Relaxed crystal structures

Li2Al2SiS6 (Fdd2), relaxed in r2SCAN:
{"group": "Fdd2", "cell": {"a": 12.167, "b": 22.508, "c": 6.843}, "sites": [["Si", "8a", 0, 0, 0], ["Al", "16b", 0.1414, 0.1328, -0.0409], ["S", "16b", 0.0575, 0.0707, 0.1785], ["S", "16b", 0.1417, -0.0243, -0.1716], ["S", "16b", 0.0686, 0.1329, -0.3379], ["Li", "16b", 0.1674, 0.0459, 0.5161]]}

LiAlSi2S6 (Fdd2), relaxed in r2SCAN:
{"group": "Fdd2", "cell": {"a": 11.477, "b": 22.515, "c": 6.935}, "sites": [["Al", "8a", 0, 0, 0], ["Si", "16b", 0.1184, 0.1366, 0], ["S", "16b", 0.0426, 0.0766, 0.1964], ["S", "16b", 0.1569, -0.0222, -0.1875], ["S", "16b", 0.0534, 0.1259, -0.2921], ["Li", "8a", 0, 0, 0.5642]]}

Li2Al2SiS6 (Cc), relaxed in r2SCAN:
{"group": "Cc", "cell": {"a": 6.846, "b": 11.902, "c": 12.214, "beta": 112.26}, "sites": [["Al", "4a", 0, 0.8881, 0], ["Al", "4a", 0.1535, -0.0055, 0.2812], ["Si", "4a", 0.9004, 0.7455, 0.7345], ["S", "4a", 0.867, 0.926, 0.1368], ["S", "4a", 0.7386, 0.8272, 0.8308], ["S", "4a", 0.164, 0.0403, 0.9646], ["S", "4a", 0.2054, 0.7296, 0.0527], ["S", "4a", 0.4615, 0.9272, 0.2755], ["S", "4a", 0.1987, 0.8179, 0.7609], ["Li", "4a", 0.5509, 0.0477, 0.1214], ["Li", "4a", 0.437, 0.7076, 0.9334]]}

LiAlSiS4 (I-4), relaxed in r2SCANh:
{"group": "I-4", "cell": {"a": 5.683, "c": 9.205}, "sites": [["Al", "2a", 0, 0, 0], ["Si", "2c", 0, 0.5, 0.25], ["Li", "2b", 0, 0, 0.5], ["S", "8g", 0.2133, 0.2591, 0.1319]]}

LiAlSiS4 (C2), relaxed in r2SCANh:
{"group": "I2", "cell": {"a": 5.415, "b": 18.65, "c": 5.753, "beta": 89.61}, "sites": [["Al", "2a", 0, 0, 0], ["Al", "2a", 0, 0.2476, 0], ["Li", "2a", 0, 0.4988, 0], ["Li", "2a", 0, 0.7563, 0], ["Si", "2b", 0.5, 0.1259, 0], ["Si", "2b", 0.5, 0.3744, 0], ["S", "4c", 0.2648, 0.0649, 0.2204], ["S", "4c", 0.7407, 0.1823, 0.2311], ["S", "4c", 0.2426, 0.319, 0.2198], ["S", "4c", 0.7171, 0.4331, 0.2413]]}

Li2Al2SiS6 (C2), relaxed in r2SCANh:
{"group": "C2", "cell": {"a": 5.624, "b": 14.398, "c": 5.516, "beta": 89.75}, "sites": [["Al", "2a", 0, 0, 0], ["Al", "2b", 0, 0.1735, 0.5], ["Si", "2b", 0, 0.8378, 0.5], ["Li", "2b", 0, 0.4994, 0.5], ["Li", "2a", 0, 0.6819, 0], ["S", "4c", 0.2287, 0.0897, 0.2392], ["S", "4c", 0.2537, 0.2623, 0.7179], ["S", "4c", 0.7226, 0.4103, 0.7501]]}

LiAlSi2S6 (C222), relaxed in r2SCANh:
{"group": "C222", "cell": {"a": 5.546, "b": 13.731, "c": 5.473}, "sites": [["Al", "2a", 0, 0, 0], ["Li", "2c", 0.5, 0, 0.5], ["Si", "4h", 0, 0.171, 0.5], ["S", "8l", 0.2257, 0.0956, 0.2459], ["S", "4k", 0.25, 0.25, 0.7231]]}

LiAlSiS4 (P222), relaxed in r2SCANh:
{"group": "P222", "cell": {"a": 5.571, "b": 5.316, "c": 14.526}, "sites": [["Al", "1a", 0, 0, 0], ["Al", "2t", 0.5, 0.5, 0.3348], ["Si", "2s", 0, 0.5, 0.1682], ["Si", "1f", 0.5, 0, 0.5], ["Li", "2r", 0.5, 0, 0.174], ["Li", "1g", 0, 0.5, 0.5], ["S", "4u", 0.2267, 0.2616, 0.087], ["S", "4u", 0.2262, 0.7232, 0.254], ["S", "4u", 0.7273, 0.7793, 0.4142]]}

LiAlSiS4 (P222), relaxed in r2SCAN:
{"group": "P222", "cell": {"a": 5.718, "b": 5.508, "c": 13.957}, "sites": [["Al", "1a", 0, 0, 0], ["Al", "2t", 0.5, 0.5, 0.3338], ["Si", "2s", 0, 0.5, 0.1658], ["Si", "1f", 0.5, 0, 0.5], ["Li", "1e", 0.5, 0.5, 0], ["Li", "2q", 0, 0, 0.3287], ["S", "4u", 0.2227, 0.2475, 0.0922], ["S", "4u", 0.2426, 0.7163, 0.2442], ["S", "4u", 0.7221, 0.7662, 0.4193]]}
